Relaxed structures from a DFT study of interstitial H near the interface of amorphous Al2O3 on amorphous InGaZnO4

They can include metastable forms and reference structures, such as a clean host or a free molecule. Learned potentials proposed many of the starting structures, and made any amorphous part.

A periodic cell (Al52Ga20HIn20O158Zn20, charge +1), relaxed in HSE06:
271
Lattice="11 0 0 0 11 0 0 0 25.6374" pbc="T T T"
O 7.583 9.459 0.2
O 0.285 9.931 0.236
Ga 8.323 3.734 0.285
In 2.653 3.829 0.526
Zn 6.912 0.206 0.686
Zn 3.576 0.478 0.658
O 5.717 7.186 0.652
In 9.407 9.101 1.033
Ga 5.689 5.292 1.054
O 9.071 5.301 1.056
In 3.603 7.509 1.068
O 1.408 7.718 1.105
O 5.792 3.2 1.157
O 3.832 5.377 1.233
In 10.958 6.215 1.223
O 9.071 2.688 1.623
O 3.335 9.767 1.587
O 0.367 0.988 1.718
O 3.108 2.122 1.662
Zn 10.965 2.918 1.673
Zn 1.46 9.646 1.844
O 1.007 4.512 2.02
O 5.764 0.259 2.317
O 9.632 7.547 2.506
O 8.778 10.578 2.454
Ga 5.743 2.081 2.555
O 6.388 5.543 2.836
Zn 8.428 5.77 2.905
Ga 10.344 0.298 3.071
O 4.288 7.664 3.08
Ga 2.819 1.986 3.457
Zn 8.801 2.84 3.536
O 0.379 9.72 3.475
In 4.249 9.853 3.484
O 1.023 6.682 3.628
O 7.116 2.028 3.789
O 4.564 2.653 3.892
Ga 1.362 4.85 3.903
Ga 10.719 7.968 3.948
Zn 5.009 4.658 3.977
In 7.363 10.897 4.138
O 2.874 0.32 4.15
O 1.492 2.982 4.194
O 9.301 4.541 4.237
Zn 2.858 7.08 4.252
In 6.013 7.316 4.296
O 6.01 9.373 4.413
O 10.063 1.441 4.474
O 3.198 5.136 4.525
O 7.891 6.9 5.007
Zn 1.573 10.144 5.046
O 2.935 8.792 5.107
Ga 5.688 2.4 5.505
O 6.183 4.195 5.506
O 8.742 10.057 5.492
Zn 0.118 2.975 5.656
O 10.632 8.104 5.732
O 0.879 4.922 5.842
O 6.556 0.869 5.935
In 8.25 5.005 5.946
O 5.02 6.819 6.11
In 2.789 4.087 6.408
In 9.758 0.54 6.477
O 4.122 2.35 6.582
In 8.656 8.227 6.581
Zn 0.286 6.539 6.721
O 0.804 10.739 6.726
In 3.852 8.297 6.924
O 9.725 2.608 7.014
Zn 2.733 0.956 7.108
O 1.485 2.557 7.145
O 4.129 10.397 7.276
Zn 5.642 5.418 7.401
O 9.402 6.3 7.356
O 1.724 7.707 7.61
In 6.367 10.815 7.668
O 7.426 4.447 7.774
O 7.052 8.809 7.804
Ga 0.815 9.322 7.935
O 3.998 4.515 8.014
O 8.435 0.424 8.135
In 8.082 2.561 8.492
O 6.082 1.894 8.643
Ga 4.416 2.728 8.56
O 10.124 9.058 8.646
In 0.247 3.016 8.81
Zn 8.561 5.513 9.009
O 4.193 8.338 9.012
O 3.326 1.18 9.107
Ga 3.879 10.234 9.173
O 5.918 6.123 9.287
O 1.974 9.78 9.358
O 10.977 1.088 9.534
O 9.431 3.782 9.614
Zn 2.264 7.617 9.583
In 6.289 8.149 9.652
O 5.694 10.39 9.763
O 1.685 3.902 9.987
In 9.373 10.918 9.966
Zn 1.669 0.516 10.174
O 8.335 7.055 10.222
Ga 9.988 7.908 10.155
O 4.527 3.442 10.369
Ga 4.707 5.302 10.386
O 0.497 6.939 10.391
Zn 6.138 1.235 10.55
O 8.092 1.483 10.581
O 3.225 6.445 10.77
Ga 2.874 3.03 11.177
O 9.757 9.381 11.31
In 1.231 5.353 11.586
O 2.18 1.438 11.737
In 9.173 2.836 11.72
O 5.893 8.499 11.949
O 3.38 9.374 11.875
O 5.448 5.944 12.039
Zn 7.545 6.27 11.973
Ga 4.228 7.531 12
O 5.274 1.22 12.242
O 10.935 3.723 12.168
O 8.132 4.519 12.409
Zn 4.988 10.341 12.438
O 2.858 4.279 12.492
O 10.155 1.149 12.829
Ga 0.978 1.306 13.116
Ga 9.799 8.925 13.106
O 8.297 7.754 13.206
O 0.551 8.271 13.436
Ga 2.285 9.122 13.359
Zn 4.355 4.906 13.454
O 3.273 7.358 13.532
Ga 5.952 2.045 13.701
O 0.623 5.593 13.661
O 7.804 2.2 13.807
Ga 6.691 8.437 13.768
Al 0.003 3.996 13.917
O 1.537 10.769 13.947
O 5.882 3.845 14.021
Al 7.764 4.068 14.075
O 6.247 10.185 14.082
O 1.024 2.637 14.356
O 9.49 9.93 14.59
Al 0.666 6.968 14.663
In 9.307 1.056 14.806
O 9.484 3.874 14.852
O 7.477 5.581 15.054
O 3.107 9.231 15.129
O 5.756 7.614 15.232
Al 3.655 7.511 15.345
O 5.326 1.453 15.379
O 4.147 5.705 15.367
O 10.211 7.227 15.603
Al 1.952 10.443 15.688
Al 6.189 10.932 15.681
Al 5.845 5.694 15.845
O 1.989 6.764 15.764
O 3.083 3.413 15.866
Al 9.84 8.964 16.043
Al 1.404 2.546 16.12
Al 2.499 5.063 16.141
Al 8.654 6.483 16.069
O 7.83 0.303 16.231
O 2.24 1.014 16.322
O 10.534 1.882 16.429
Al 4.609 2.761 16.424
O 0.712 4.273 16.397
O 8.208 8.24 16.38
O 0.462 9.665 16.391
Al 9.848 3.579 16.684
O 5.759 4.1 16.786
O 5.543 9.756 16.812
Al 6.526 8.222 16.941
O 8.084 2.798 17.236
O 8.928 5.138 17.217
O 3.977 7.675 17.315
O 6.661 6.398 17.377
Al 7.293 4.306 17.63
O 2.731 10.17 17.7
Al 7.916 1.147 17.78
O 4.308 1.922 17.932
O 2.603 5.229 17.907
Al 4.199 9.322 17.857
O 1.542 2.545 18.119
Al 0.982 9.574 18.099
Al 2.641 1.053 18.155
Al 2.759 6.891 18.368
O 10.292 3.486 18.534
Al 1.121 4.329 18.49
O 1.389 7.947 18.576
O 10.203 9.078 18.595
O 6.504 0.537 18.667
Al 10.899 1.789 18.7
O 6.748 8.499 18.727
O 9.339 0.802 18.761
O 0.869 0.184 18.866
O 0.096 5.752 18.851
Al 9.457 5.043 19.212
Al 7.211 6.785 19.152
O 7.456 4.738 19.339
Al 10.706 7.427 19.279
O 8.944 6.829 19.37
Al 5.127 1.507 19.469
O 4.564 9.352 19.648
Al 9.499 10.296 19.665
Al 6.398 9.969 19.795
O 3.36 0.883 19.894
O 3.443 6.77 20.001
O 1.825 4.301 20.328
O 5.952 6.396 20.36
O 0.447 1.886 20.484
O 5.979 2.806 20.457
O 8.009 10.166 20.516
Al 0.978 0.176 20.739
Al 6.153 4.63 20.779
Al 4.856 7.772 20.755
O 5.589 0.354 20.898
O 9.758 4.707 20.949
O 2.086 9.751 20.876
Al 3.768 10.474 20.949
O 0.184 7.42 21
Al 2.937 5.472 21.07
O 10.449 10.35 21.107
Al 1.329 3.008 21.423
O 6.208 8.791 21.485
O 4.374 4.572 21.636
Al 6.599 1.665 21.792
Al 0.074 5.74 21.786
Al 1.695 8.161 21.788
O 3.625 8.232 22.032
Al 7.619 9.609 22.138
O 8.262 2.324 22.23
O 7.192 4.838 22.306
O 1.846 6.233 22.271
Al 8.857 4.143 22.362
O 2.703 2.446 22.471
O 1.009 0.442 22.558
O 0.446 3.936 22.605
O 3.881 10.93 22.763
Al 4.16 3.344 22.888
Al 10.625 10.233 22.885
O 7.048 0.112 23.03
O 9.08 9.065 23.007
O 5.624 2.376 23.123
O 9.86 5.919 23.121
Al 2.481 0.854 23.299
O 0.777 8.845 23.283
O 5.062 6.439 23.638
Al 4.173 7.901 23.643
Al 6.608 5.743 23.717
Al 5.379 10.824 23.713
Al 8.64 1.646 23.843
Al 9.318 7.445 23.764
O 10.008 0.55 24.2
O 9.308 3.506 24.182
O 7.618 7.143 24.193
O 5.377 9.123 24.247
Al 0.066 3.883 24.265
H 1.5 5.715 24.268
O 4.065 3.444 24.658
O 2.834 8.006 24.759
O 2.147 0.581 24.969
Al 5.715 2.609 25.017
O 1.114 5.184 24.994
Al 1.06 8.441 25.018
O 6.728 4.609 25.123
O 5.206 0.784 25.208
O 7.499 1.946 25.186
O 10.299 7.663 25.239
Al 6.573 8.198 25.179
O 0.637 2.664 25.377
Al 0.444 0.778 25.503

A periodic cell (Al52Ga20HIn20O158Zn20, charge -1), relaxed in HSE06:
271
Lattice="11 0 0 0 11 0 0 0 25.6374" pbc="T T T"
O 7.632 9.471 0.122
O 0.204 9.917 0.182
Ga 8.086 3.604 0.46
In 2.724 4.08 0.491
Zn 6.944 0.208 0.629
Zn 3.553 0.631 0.615
H 6.961 5.6 0.602
O 5.544 7.727 0.824
In 9.387 9.049 1.049
O 6.178 3.123 1.119
O 9.062 5.146 1.109
In 10.962 6.102 1.117
In 3.451 7.739 1.122
O 1.315 7.773 1.121
Ga 5.678 5.918 1.328
O 3.862 5.593 1.361
O 3.133 2.298 1.616
Zn 10.99 2.908 1.55
O 3.263 9.933 1.611
O 0.431 0.921 1.713
O 9.102 2.563 1.685
Zn 1.379 9.833 1.799
O 0.96 4.474 2.177
O 5.844 0.274 2.357
O 9.611 7.506 2.53
O 8.783 10.537 2.507
Ga 5.883 2.108 2.551
Zn 8.418 5.787 2.867
Ga 10.327 0.341 3.054
O 6.354 5.824 3.12
O 4.256 7.811 3.157
Ga 2.894 2.07 3.412
O 0.359 9.748 3.494
In 4.276 9.951 3.464
Zn 8.872 2.89 3.564
O 1.053 6.734 3.709
O 4.656 2.719 3.842
O 7.175 2.073 3.878
Ga 10.722 7.986 3.95
Ga 1.371 4.896 3.955
O 2.91 0.407 4.148
Zn 5.004 4.737 4.062
In 7.39 10.925 4.174
O 9.232 4.615 4.272
Zn 2.85 7.177 4.301
O 1.692 3.034 4.369
O 10.135 1.478 4.495
In 5.999 7.46 4.475
O 3.208 5.23 4.592
O 5.963 9.502 4.561
Zn 1.573 10.225 5.002
O 7.862 7.02 5.231
O 2.905 8.873 5.203
Ga 5.743 2.428 5.496
O 8.756 10.093 5.549
O 6.165 4.237 5.591
Zn 0.155 2.956 5.665
O 10.647 8.124 5.755
O 0.848 4.908 5.873
O 6.632 0.934 6.007
In 8.237 5.093 5.992
O 4.993 6.863 6.22
In 2.793 4.043 6.361
In 9.769 0.571 6.507
O 4.151 2.334 6.563
Zn 0.293 6.539 6.716
In 8.718 8.288 6.699
O 0.814 10.763 6.731
O 9.749 2.623 7.05
In 3.805 8.326 6.985
Zn 2.76 0.945 7.083
O 1.505 2.538 7.181
O 4.163 10.416 7.334
Zn 5.623 5.4 7.418
O 9.453 6.314 7.441
O 1.717 7.694 7.648
In 6.36 10.842 7.701
O 7.444 4.465 7.82
O 7.078 8.865 7.897
Ga 0.807 9.315 7.894
O 3.967 4.494 8.018
O 8.441 0.446 8.181
In 8.079 2.575 8.504
Ga 4.399 2.724 8.548
O 10.114 9.049 8.622
O 6.072 1.914 8.669
In 0.241 3.026 8.794
Zn 8.594 5.508 9.045
O 3.313 1.192 9.113
O 4.176 8.357 9.078
Ga 3.872 10.251 9.223
O 5.886 6.126 9.299
O 1.95 9.785 9.341
O 10.938 1.115 9.562
O 9.445 3.784 9.649
Zn 2.228 7.627 9.615
In 6.27 8.149 9.673
O 5.666 10.422 9.844
O 1.652 3.898 10.015
In 9.34 10.955 10.021
Zn 1.641 0.529 10.119
Ga 9.969 7.909 10.135
O 8.319 7.054 10.239
O 4.503 3.432 10.38
Ga 4.671 5.289 10.368
O 0.469 6.941 10.419
Zn 6.108 1.293 10.569
O 8.06 1.521 10.61
O 3.19 6.42 10.772
Ga 2.85 3.015 11.184
O 9.733 9.377 11.298
In 1.181 5.324 11.604
O 2.17 1.405 11.706
In 9.197 2.852 11.724
O 5.881 8.473 11.949
O 3.371 9.35 11.85
O 5.421 5.926 12.033
Zn 7.526 6.261 11.968
Ga 4.208 7.508 11.982
O 5.221 1.223 12.251
O 10.943 3.69 12.262
O 8.095 4.506 12.386
Zn 4.996 10.327 12.371
O 2.825 4.25 12.515
O 10.121 1.075 12.77
Ga 0.942 1.252 13.053
Ga 9.783 8.926 13.096
O 8.286 7.749 13.2
Ga 2.277 9.102 13.335
Zn 4.341 4.883 13.428
O 0.531 8.27 13.422
O 3.249 7.342 13.512
O 0.582 5.61 13.64
Ga 5.926 2.027 13.701
O 7.774 2.17 13.777
Ga 6.678 8.428 13.758
O 1.529 10.737 13.917
O 5.865 3.83 14.027
Al 7.751 4.041 14.049
Al 0.063 3.989 14.052
O 6.238 10.175 14.061
O 1.016 2.524 14.321
Al 0.637 6.974 14.65
O 9.478 9.926 14.582
In 9.299 1.056 14.772
O 9.438 3.801 14.823
O 7.467 5.566 15.015
O 3.101 9.211 15.107
O 5.732 7.585 15.201
O 4.123 5.679 15.339
Al 3.637 7.486 15.321
O 5.313 1.433 15.378
O 10.191 7.225 15.603
O 1.968 6.756 15.737
Al 1.941 10.419 15.66
Al 6.18 10.913 15.666
O 3.071 3.388 15.83
Al 5.829 5.654 15.801
Al 8.626 6.475 16.048
Al 9.816 8.961 16.044
Al 1.398 2.509 16.072
O 0.664 4.253 16.075
Al 2.444 5.032 16.074
O 7.823 0.292 16.203
O 2.234 0.986 16.3
O 8.174 8.235 16.333
O 10.524 1.862 16.421
Al 4.591 2.746 16.409
O 0.45 9.65 16.36
Al 9.823 3.56 16.648
O 5.749 4.079 16.77
O 5.516 9.726 16.773
Al 6.499 8.192 16.902
O 8.079 2.787 17.212
O 8.932 5.122 17.17
O 6.67 6.364 17.327
O 3.951 7.637 17.275
Al 7.295 4.302 17.6
O 2.707 10.137 17.665
Al 7.9 1.136 17.753
O 2.51 5.193 17.838
Al 4.171 9.286 17.817
O 4.275 1.911 17.911
O 1.522 2.561 18.046
Al 2.615 1.034 18.128
Al 0.963 9.557 18.07
Al 2.716 6.854 18.316
O 10.309 3.489 18.486
O 1.353 7.92 18.532
O 10.175 9.067 18.543
O 6.48 0.522 18.607
Al 1.154 4.287 18.631
O 9.326 0.797 18.731
Al 10.884 1.778 18.657
O 6.732 8.468 18.671
O 0.86 0.183 18.816
O 0.11 5.715 18.896
Al 7.199 6.76 19.118
Al 9.454 5.013 19.238
O 7.476 4.712 19.306
O 8.935 6.801 19.322
Al 10.687 7.408 19.272
Al 5.104 1.487 19.439
O 4.53 9.315 19.592
Al 9.475 10.284 19.63
Al 6.37 9.928 19.754
O 3.309 0.861 19.858
O 3.429 6.72 19.924
O 1.925 4.214 20.307
O 5.899 6.349 20.258
O 0.465 1.9 20.441
O 5.947 2.784 20.418
O 7.984 10.149 20.462
Al 0.984 0.168 20.701
Al 4.827 7.736 20.692
O 5.54 0.311 20.813
Al 6.143 4.607 20.752
O 2.075 9.709 20.827
Al 3.753 10.454 20.911
O 9.784 4.655 20.962
O 0.106 7.446 20.988
Al 2.949 5.463 21.06
O 10.441 10.35 21.052
O 6.209 8.728 21.364
Al 1.335 2.991 21.453
O 4.379 4.583 21.683
Al 6.586 1.604 21.767
Al 0.06 5.753 21.83
Al 1.663 8.137 21.764
O 3.641 8.155 22.008
O 1.831 6.285 22.14
Al 7.571 9.574 22.088
O 8.205 2.316 22.185
O 7.184 4.93 22.192
Al 8.812 4.163 22.384
O 1.014 0.422 22.492
O 2.705 2.415 22.483
O 0.592 4.037 22.619
O 3.849 10.892 22.711
Al 10.591 10.204 22.835
O 6.967 0.058 22.902
Al 4.149 3.322 22.917
O 9.026 9.015 22.946
O 5.537 2.236 23.065
O 9.792 5.93 23.088
O 0.739 8.831 23.248
Al 2.468 0.814 23.274
Al 4.152 7.897 23.658
Al 5.352 10.88 23.673
Al 8.772 1.743 23.801
Al 6.593 5.637 23.751
Al 9.243 7.424 23.768
O 5.081 6.454 23.852
O 9.418 3.459 24.018
O 10.021 0.494 24.085
O 5.387 9.152 24.122
Al 0.132 3.901 24.284
O 7.569 7.084 24.269
O 6.895 4.148 24.641
O 4.128 3.469 24.681
O 2.797 8.102 24.75
O 2.129 0.517 24.934
Al 5.844 2.639 24.933
Al 1.002 8.41 24.992
O 7.614 1.76 25.138
Al 6.525 8.26 25.137
O 5.213 0.802 25.201
O 1.054 5.088 25.216
O 10.251 7.63 25.223
O 0.529 2.532 25.309
Al 0.407 0.733 25.428

A periodic cell (Al52Ga20HIn20O158Zn20, charge -1), relaxed in HSE06:
271
Lattice="11 0 0 0 11 0 0 0 25.6374" pbc="T T T"
O 7.551 9.434 0.239
O 0.247 9.884 0.245
Ga 8.238 3.754 0.35
In 2.561 3.923 0.458
Zn 6.872 0.212 0.606
Zn 3.519 0.538 0.64
O 5.657 7.175 0.617
Ga 5.659 5.292 1.04
O 8.935 5.327 1.128
In 10.917 6.109 1.123
In 3.549 7.491 1.056
O 1.368 7.682 1.105
In 9.388 9.062 1.053
O 5.874 3.216 1.165
O 3.808 5.372 1.288
O 3.056 2.186 1.641
O 9.055 2.671 1.637
Zn 10.965 2.866 1.631
O 3.322 9.801 1.575
O 0.38 0.934 1.741
Zn 1.448 9.612 1.818
O 0.887 4.466 2.19
O 5.811 0.271 2.319
O 9.657 7.529 2.528
O 8.811 10.533 2.514
Ga 5.81 2.093 2.551
O 6.353 5.568 2.85
Zn 8.427 5.799 2.967
Ga 10.373 0.268 3.103
O 4.277 7.7 3.063
Ga 2.847 2.003 3.433
In 4.273 9.874 3.441
Zn 8.842 2.843 3.536
O 0.424 9.707 3.506
O 1.075 6.707 3.727
O 7.147 2.039 3.829
O 4.604 2.653 3.874
Ga 10.753 7.962 3.949
Zn 4.995 4.655 3.964
Ga 1.352 4.862 3.961
O 2.919 0.338 4.149
In 7.376 10.891 4.128
O 9.299 4.528 4.288
Zn 2.889 7.106 4.276
In 5.999 7.313 4.269
O 1.65 2.996 4.371
O 6.021 9.37 4.401
O 10.117 1.438 4.502
O 3.216 5.168 4.565
O 7.882 6.885 4.995
Zn 1.62 10.166 5.045
O 2.977 8.815 5.141
Ga 5.716 2.392 5.492
O 6.171 4.2 5.529
O 8.735 10.067 5.521
Zn 0.131 2.952 5.678
O 10.613 8.101 5.744
O 6.578 0.864 5.947
O 0.861 4.903 5.893
In 8.237 4.997 5.967
O 5.06 6.835 6.122
In 2.796 4.025 6.366
In 9.771 0.529 6.502
O 4.153 2.32 6.585
In 8.638 8.215 6.553
Zn 0.278 6.539 6.72
O 0.819 10.726 6.736
In 3.882 8.297 6.937
Zn 2.764 0.938 7.11
O 9.742 2.593 7.052
O 1.504 2.528 7.193
O 4.164 10.392 7.301
Zn 5.633 5.392 7.381
O 9.382 6.309 7.37
O 1.725 7.697 7.628
In 6.388 10.818 7.679
O 7.435 4.428 7.8
O 7.065 8.809 7.809
Ga 0.825 9.313 7.946
O 3.991 4.493 7.999
O 8.451 0.42 8.172
In 8.104 2.56 8.53
Ga 4.426 2.723 8.563
O 6.095 1.897 8.668
O 10.151 9.081 8.706
In 0.255 3.029 8.816
Zn 8.56 5.522 9.025
O 4.213 8.328 9.027
O 3.354 1.171 9.11
Ga 3.902 10.221 9.194
O 5.933 6.115 9.273
O 1.995 9.779 9.362
O 10.983 1.109 9.568
O 9.454 3.805 9.646
Zn 2.265 7.59 9.586
In 6.312 8.141 9.652
O 5.718 10.382 9.783
O 1.658 3.933 10.024
In 9.393 10.931 10.013
Zn 1.694 0.531 10.14
O 8.34 7.069 10.244
Ga 9.996 7.929 10.204
O 4.51 3.454 10.378
Ga 4.72 5.307 10.376
O 0.495 6.942 10.424
Zn 6.158 1.234 10.56
O 8.109 1.51 10.601
O 3.244 6.44 10.767
Ga 2.858 3.065 11.198
O 9.751 9.393 11.364
In 1.165 5.341 11.635
O 2.194 1.448 11.711
In 9.215 2.843 11.761
O 3.405 9.362 11.857
O 5.464 5.94 12.034
Zn 7.57 6.292 12.001
Ga 4.248 7.527 11.988
O 5.919 8.492 11.958
O 5.263 1.22 12.235
O 10.975 3.673 12.29
O 8.146 4.533 12.4
Zn 5 10.337 12.435
O 2.83 4.297 12.533
O 10.148 1.073 12.805
Ga 0.971 1.278 13.065
O 8.325 7.784 13.24
Ga 9.813 8.985 13.182
Ga 2.308 9.103 13.347
Zn 4.354 4.926 13.452
O 3.288 7.349 13.518
O 0.558 8.3 13.458
O 0.507 5.654 13.646
Ga 5.949 2.051 13.684
O 7.799 2.187 13.753
Ga 6.708 8.453 13.779
O 1.611 10.77 13.903
O 5.891 3.856 14.008
Al 0.091 4.005 14.091
Al 7.776 4.062 14.058
O 6.261 10.201 14.075
O 1.041 2.53 14.35
Al 0.632 7.001 14.687
O 9.536 9.964 14.689
In 9.322 1.09 14.808
O 9.455 3.764 14.844
O 7.51 5.593 15.022
O 3.167 9.236 15.104
O 5.756 7.609 15.212
Al 3.66 7.507 15.343
O 5.324 1.467 15.362
O 4.155 5.709 15.366
Al 2.026 10.469 15.643
O 1.994 6.775 15.726
O 10.23 7.272 15.702
Al 6.189 10.948 15.677
Al 5.866 5.698 15.805
O 3.103 3.438 15.852
O 0.686 4.287 16.044
Al 1.448 2.547 16.097
Al 2.465 5.073 16.123
Al 8.639 6.533 16.077
O 7.821 0.356 16.216
Al 9.876 9.016 16.202
O 2.305 1.031 16.312
O 8.185 8.286 16.339
O 0.57 9.678 16.342
Al 4.627 2.785 16.411
O 10.577 1.886 16.486
Al 9.864 3.584 16.662
O 5.795 4.111 16.748
O 5.532 9.751 16.775
Al 6.523 8.233 16.912
O 8.114 2.815 17.249
O 8.968 5.145 17.167
O 6.701 6.402 17.324
O 3.964 7.65 17.332
Al 7.319 4.327 17.603
O 2.795 10.198 17.686
Al 7.901 1.165 17.784
O 4.354 1.974 17.929
O 2.514 5.228 17.889
Al 4.224 9.298 17.865
Al 1.075 9.623 18.043
Al 2.695 1.094 18.145
O 1.578 2.607 18.064
Al 2.77 6.864 18.441
O 10.166 9.143 18.366
O 10.367 3.55 18.49
O 6.496 0.507 18.63
Al 10.914 1.804 18.616
O 1.408 7.987 18.56
O 9.339 0.825 18.735
Al 1.193 4.313 18.738
O 6.72 8.502 18.686
O 0.888 0.213 18.809
O 0.164 5.794 18.937
Al 9.477 5.092 19.142
Al 7.215 6.8 19.116
O 8.963 6.884 19.178
Al 10.696 7.501 19.152
O 7.508 4.782 19.292
Al 5.175 1.523 19.473
O 4.548 9.329 19.644
Al 9.485 10.298 19.6
Al 6.371 9.954 19.793
O 3.392 0.903 19.852
O 3.472 6.672 20.042
O 0.462 1.925 20.41
O 6.143 2.768 20.402
O 1.85 4.239 20.436
O 6.024 6.418 20.355
O 8.005 10.12 20.464
Al 0.957 0.224 20.703
Al 6.227 4.615 20.779
Al 4.843 7.722 20.777
O 2.076 9.808 20.826
O 5.579 0.353 20.876
O 9.773 4.832 20.875
O 10.962 7.73 20.884
Al 3.779 10.5 20.922
O 10.425 10.399 21.041
Al 2.948 5.408 21.286
Al 1.238 2.988 21.536
O 4.537 4.515 21.478
O 6.184 8.799 21.464
Al 10.906 6.068 21.602
Al 1.624 8.251 21.719
Al 6.599 1.714 21.849
O 1.626 6.427 21.994
O 3.581 8.236 22.014
Al 7.58 9.64 22.112
O 8.305 2.337 22.291
O 7.311 4.837 22.283
Al 9.053 4.158 22.375
O 0.958 0.45 22.524
O 2.658 2.369 22.471
O 0.061 3.653 22.647
O 3.848 10.896 22.737
Al 10.577 10.259 22.846
Al 3.995 3.513 22.906
H 2.763 4.697 22.926
O 6.966 0.11 22.992
O 9.828 6.012 23.025
O 9.037 9.104 22.986
O 5.548 2.458 23.1
Al 2.446 0.814 23.282
O 0.729 8.873 23.261
O 5.074 6.453 23.519
Al 4.143 7.897 23.62
Al 6.62 5.726 23.653
Al 9.273 7.486 23.75
Al 5.33 10.814 23.695
Al 8.713 1.76 23.916
O 9.984 0.535 24.21
O 7.59 7.148 24.186
O 5.351 9.115 24.239
O 9.261 3.563 24.341
Al 0.059 3.857 24.354
O 4.037 3.406 24.724
O 2.814 8.011 24.749
O 2.115 0.477 24.943
Al 5.679 2.623 24.967
Al 1.025 8.381 24.987
O 6.662 4.625 25.093
O 5.167 0.78 25.191
O 7.462 1.921 25.181
O 0.954 5.09 25.202
O 10.248 7.655 25.224
Al 6.542 8.191 25.17
O 0.595 2.536 25.378
Al 0.423 0.711 25.498
